Relaxed structures: P63mc CdBr2(0001) [4H polytype] on P42/mmc PtS(101)

7 cells of CdBr2(0001) on 4 of PtS(101), with [1-100] along [010]; the film is strained by +0.8% and +0.6% in the plane and −0.2% along its normal. The learned potential PET-MAD placed the film on the substrate, for up to three pairs of terminations. DFT then relaxed up to 6 Å on each side of the interface, with the rest of the substrate held and the rest of the film rigid, and the same atoms of each slab alone.

The interface (56 Br, 28 Cd, 64 Pt and 64 S atoms), relaxed in r2SCAN+rVV10:
212
Lattice="-6.9529 0 0 -3.4764 -14.0792 0 0 0 60.48" pbc="T T F"
S -6.953 -10.632 6.709
S -3.477 -10.632 6.709
S -6.953 -3.592 6.709
S -3.477 -3.592 6.709
Pt -8.692 -11.939 7.5
Pt -5.215 -11.939 7.5
Pt -6.95 -8.526 7.517
Pt -3.474 -8.526 7.517
Pt -5.215 -4.899 7.5
Pt -1.739 -4.899 7.5
Pt -6.95 -1.486 7.517
Pt -3.474 -1.486 7.517
S -6.952 -13.318 8.165
S -3.476 -13.318 8.165
S -6.952 -6.278 8.165
S -3.476 -6.278 8.165
S -6.951 -8.957 9.72
S -3.475 -8.957 9.72
S -6.951 -1.918 9.72
S -3.475 -1.918 9.72
Pt -6.953 -13.809 10.438
Pt -3.476 -13.809 10.438
Pt -8.689 -10.298 10.434
Pt -5.213 -10.298 10.434
Pt -6.953 -6.769 10.438
Pt -3.476 -6.769 10.438
Pt -5.213 -3.258 10.434
Pt -1.736 -3.258 10.434
S -6.951 -11.628 11.196
S -3.475 -11.628 11.196
S -6.951 -4.588 11.196
S -3.475 -4.588 11.196
S -6.953 -7.253 12.701
S -3.476 -7.253 12.701
S -6.953 -0.214 12.701
S -3.476 -0.214 12.701
Pt -6.953 -12.104 13.457
Pt -3.476 -12.104 13.457
Pt -8.691 -8.584 13.457
Pt -5.215 -8.584 13.457
Pt -6.953 -5.064 13.457
Pt -3.476 -5.064 13.457
Pt -5.215 -1.545 13.457
Pt -1.738 -1.545 13.457
S -6.953 -9.915 14.213
S -3.476 -9.915 14.213
S -6.953 -2.875 14.213
S -3.476 -2.875 14.213
S -6.953 -12.576 15.724
S -3.476 -12.576 15.724
S -6.953 -5.537 15.724
S -3.476 -5.537 15.724
Pt -8.691 -13.907 16.48
Pt -5.215 -13.907 16.48
Pt -6.953 -10.387 16.48
Pt -3.476 -10.387 16.48
Pt -5.215 -6.867 16.48
Pt -1.738 -6.867 16.48
Pt -6.953 -3.348 16.48
Pt -3.476 -3.348 16.48
S -6.953 -8.198 17.236
S -3.476 -8.198 17.236
S -6.953 -1.158 17.236
S -3.476 -1.158 17.236
S -6.953 -10.859 18.747
S -3.476 -10.859 18.747
S -6.953 -3.82 18.747
S -3.476 -3.82 18.747
Pt -8.691 -12.19 19.503
Pt -5.215 -12.19 19.503
Pt -6.953 -8.67 19.503
Pt -3.476 -8.67 19.503
Pt -5.215 -5.151 19.503
Pt -1.738 -5.151 19.503
Pt -6.953 -1.631 19.503
Pt -3.476 -1.631 19.503
S -6.953 -13.521 20.259
S -3.476 -13.521 20.259
S -6.953 -6.481 20.259
S -3.476 -6.481 20.259
S -6.953 -9.143 21.77
S -3.476 -9.143 21.77
S -6.953 -2.103 21.77
S -3.476 -2.103 21.77
Pt -6.953 -13.993 22.526
Pt -3.476 -13.993 22.526
Pt -8.691 -10.473 22.526
Pt -5.215 -10.473 22.526
Pt -6.953 -6.953 22.526
Pt -3.476 -6.953 22.526
Pt -5.215 -3.434 22.526
Pt -1.738 -3.434 22.526
S -6.953 -11.804 23.281
S -3.476 -11.804 23.281
S -6.953 -4.764 23.281
S -3.476 -4.764 23.281
S -6.951 -7.414 24.805
S -3.476 -7.414 24.805
S -6.952 -0.374 24.805
S -3.473 -0.374 24.805
Pt -6.946 -5.226 25.55
Pt -6.944 -12.264 25.551
Pt -3.479 -12.264 25.551
Pt -8.69 -8.726 25.63
Pt -5.213 -8.726 25.633
Pt -3.479 -5.225 25.55
Pt -5.213 -1.685 25.631
Pt -1.736 -1.686 25.636
S -6.95 -10.091 26.296
S -3.475 -10.09 26.296
S -6.951 -3.052 26.296
S -3.474 -3.052 26.297
S -6.944 -12.795 27.802
S -3.476 -12.795 27.801
S -6.937 -5.758 27.8
S -3.488 -5.759 27.8
Pt -8.689 -7.151 28.377
Pt -5.212 -7.174 28.389
Pt -5.21 -0.116 28.369
Pt -1.733 -0.129 28.393
Pt -6.976 -10.558 28.473
Pt -3.446 -10.558 28.473
Pt -6.888 -3.522 28.471
Pt -3.534 -3.523 28.472
S -6.966 -8.445 29.194
S -3.459 -8.445 29.195
S -6.934 -1.407 29.188
S -3.484 -1.407 29.186
Br -5.193 -4.474 31.809
Br -5.197 -12.49 31.907
Br -8.675 -10.538 31.922
Br -1.715 -6.461 31.96
Br -1.717 -2.513 31.988
Br -5.211 -0.38 32.037
Br -5.201 -8.513 32.102
Cd -4.056 -2.474 33.437
Cd -7.496 -12.498 33.545
Cd -7.536 -8.496 33.518
Cd -4.026 -6.455 33.499
Cd -7.505 -4.482 33.515
Cd -0.58 -0.435 33.5
Cd -4.027 -10.537 33.551
Br -2.924 -4.462 35.039
Br -6.33 -2.478 35.023
Br -2.86 -0.469 35.037
Br -9.85 -12.511 35.085
Br -6.375 -10.521 35.086
Br -2.847 -8.496 35.066
Br -6.345 -6.443 35.051
Br -5.2 -12.52 38.183
Br -8.676 -10.509 38.183
Br -5.2 -8.497 38.183
Br -1.723 -6.486 38.183
Br -5.2 -4.475 38.183
Br -1.723 -2.463 38.183
Br -5.2 -0.452 38.183
Cd -9.837 -12.521 39.743
Cd -6.36 -10.509 39.743
Cd -2.884 -8.498 39.743
Cd -6.36 -6.487 39.743
Cd -2.884 -4.476 39.743
Cd -6.36 -2.464 39.743
Cd -2.884 -0.453 39.743
Br -7.52 -12.522 41.302
Br -4.043 -10.51 41.302
Br -7.52 -8.499 41.302
Br -4.043 -6.488 41.302
Br -7.52 -4.476 41.302
Br -4.043 -2.465 41.302
Br -0.567 -0.454 41.302
Br -5.199 -12.513 44.473
Br -8.676 -10.502 44.473
Br -5.199 -8.491 44.473
Br -1.723 -6.479 44.473
Br -5.199 -4.468 44.473
Br -1.723 -2.457 44.473
Br -5.199 -0.446 44.473
Cd -7.516 -12.514 46.034
Cd -4.04 -10.502 46.034
Cd -7.516 -8.491 46.034
Cd -4.04 -6.48 46.034
Cd -7.516 -4.468 46.034
Cd -4.04 -2.457 46.034
Cd -0.563 -0.446 46.034
Br -9.834 -12.512 47.593
Br -6.358 -10.501 47.593
Br -2.882 -8.49 47.593
Br -6.358 -6.478 47.593
Br -2.881 -4.467 47.593
Br -6.358 -2.456 47.593
Br -2.881 -0.444 47.593
Br -5.199 -12.515 50.728
Br -8.676 -10.504 50.728
Br -5.199 -8.492 50.728
Br -1.723 -6.481 50.728
Br -5.199 -4.47 50.728
Br -1.723 -2.459 50.728
Br -5.199 -0.447 50.728
Cd -9.837 -12.517 52.273
Cd -6.36 -10.506 52.273
Cd -2.884 -8.495 52.273
Cd -6.36 -6.483 52.273
Cd -2.884 -4.472 52.273
Cd -6.36 -2.461 52.273
Cd -2.884 -0.449 52.273
Br -7.52 -12.518 53.82
Br -4.044 -10.507 53.82
Br -7.52 -8.496 53.82
Br -4.044 -6.484 53.82
Br -7.52 -4.473 53.82
Br -4.044 -2.462 53.82
Br -0.567 -0.45 53.82

The strained slab of P63mc CdBr2(0001) [4H polytype] alone (56 Br and 28 Cd atoms), relaxed in r2SCAN+rVV10:
84
Lattice="-6.9529 0 0 -3.4764 -14.0792 0 0 0 35.84" pbc="T T F"
Br -5.201 -12.547 6.982
Br -8.677 -10.537 6.983
Br -5.2 -8.525 6.981
Br -1.722 -6.512 6.983
Br -5.196 -4.504 6.979
Br -1.722 -2.493 6.981
Br -5.2 -0.481 6.982
Cd -7.516 -12.546 8.533
Cd -4.039 -10.534 8.532
Cd -7.515 -8.524 8.533
Cd -4.038 -6.512 8.532
Cd -7.512 -4.501 8.531
Cd -4.037 -2.49 8.532
Cd -0.563 -0.478 8.533
Br -9.834 -12.545 10.082
Br -6.356 -10.536 10.081
Br -2.879 -8.524 10.078
Br -6.354 -6.513 10.08
Br -2.876 -4.501 10.078
Br -6.354 -2.488 10.078
Br -2.88 -0.478 10.081
Br -5.198 -12.544 13.224
Br -8.675 -10.533 13.224
Br -5.198 -8.521 13.224
Br -1.722 -6.51 13.224
Br -5.198 -4.499 13.224
Br -1.722 -2.487 13.224
Br -5.198 -0.476 13.224
Cd -9.835 -12.545 14.784
Cd -6.359 -10.533 14.784
Cd -2.883 -8.522 14.784
Cd -6.359 -6.511 14.784
Cd -2.882 -4.5 14.784
Cd -6.359 -2.488 14.784
Cd -2.882 -0.477 14.784
Br -7.518 -12.546 16.343
Br -4.042 -10.534 16.343
Br -7.518 -8.523 16.343
Br -4.042 -6.512 16.343
Br -7.518 -4.5 16.343
Br -4.042 -2.489 16.343
Br -0.566 -0.478 16.343
Br -5.198 -12.537 19.514
Br -8.674 -10.526 19.514
Br -5.198 -8.515 19.514
Br -1.721 -6.504 19.514
Br -5.198 -4.492 19.514
Br -1.721 -2.481 19.514
Br -5.198 -0.47 19.514
Cd -7.515 -12.538 21.075
Cd -4.038 -10.526 21.075
Cd -7.514 -8.515 21.075
Cd -4.038 -6.504 21.075
Cd -7.514 -4.492 21.075
Cd -4.038 -2.481 21.075
Cd -0.562 -0.47 21.075
Br -9.833 -12.536 22.634
Br -6.356 -10.525 22.634
Br -2.88 -8.514 22.634
Br -6.356 -6.502 22.634
Br -2.88 -4.491 22.634
Br -6.356 -2.48 22.634
Br -2.88 -0.468 22.634
Br -5.198 -12.539 25.769
Br -8.674 -10.528 25.769
Br -5.198 -8.517 25.769
Br -1.721 -6.505 25.769
Br -5.198 -4.494 25.769
Br -1.721 -2.483 25.769
Br -5.198 -0.471 25.769
Cd -9.835 -12.541 27.314
Cd -6.359 -10.53 27.314
Cd -2.882 -8.519 27.314
Cd -6.359 -6.507 27.314
Cd -2.882 -4.496 27.314
Cd -6.359 -2.485 27.314
Cd -2.882 -0.473 27.314
Br -7.519 -12.542 28.861
Br -4.042 -10.531 28.861
Br -7.519 -8.52 28.861
Br -4.042 -6.508 28.861
Br -7.519 -4.497 28.861
Br -4.042 -2.486 28.861
Br -0.566 -0.474 28.861
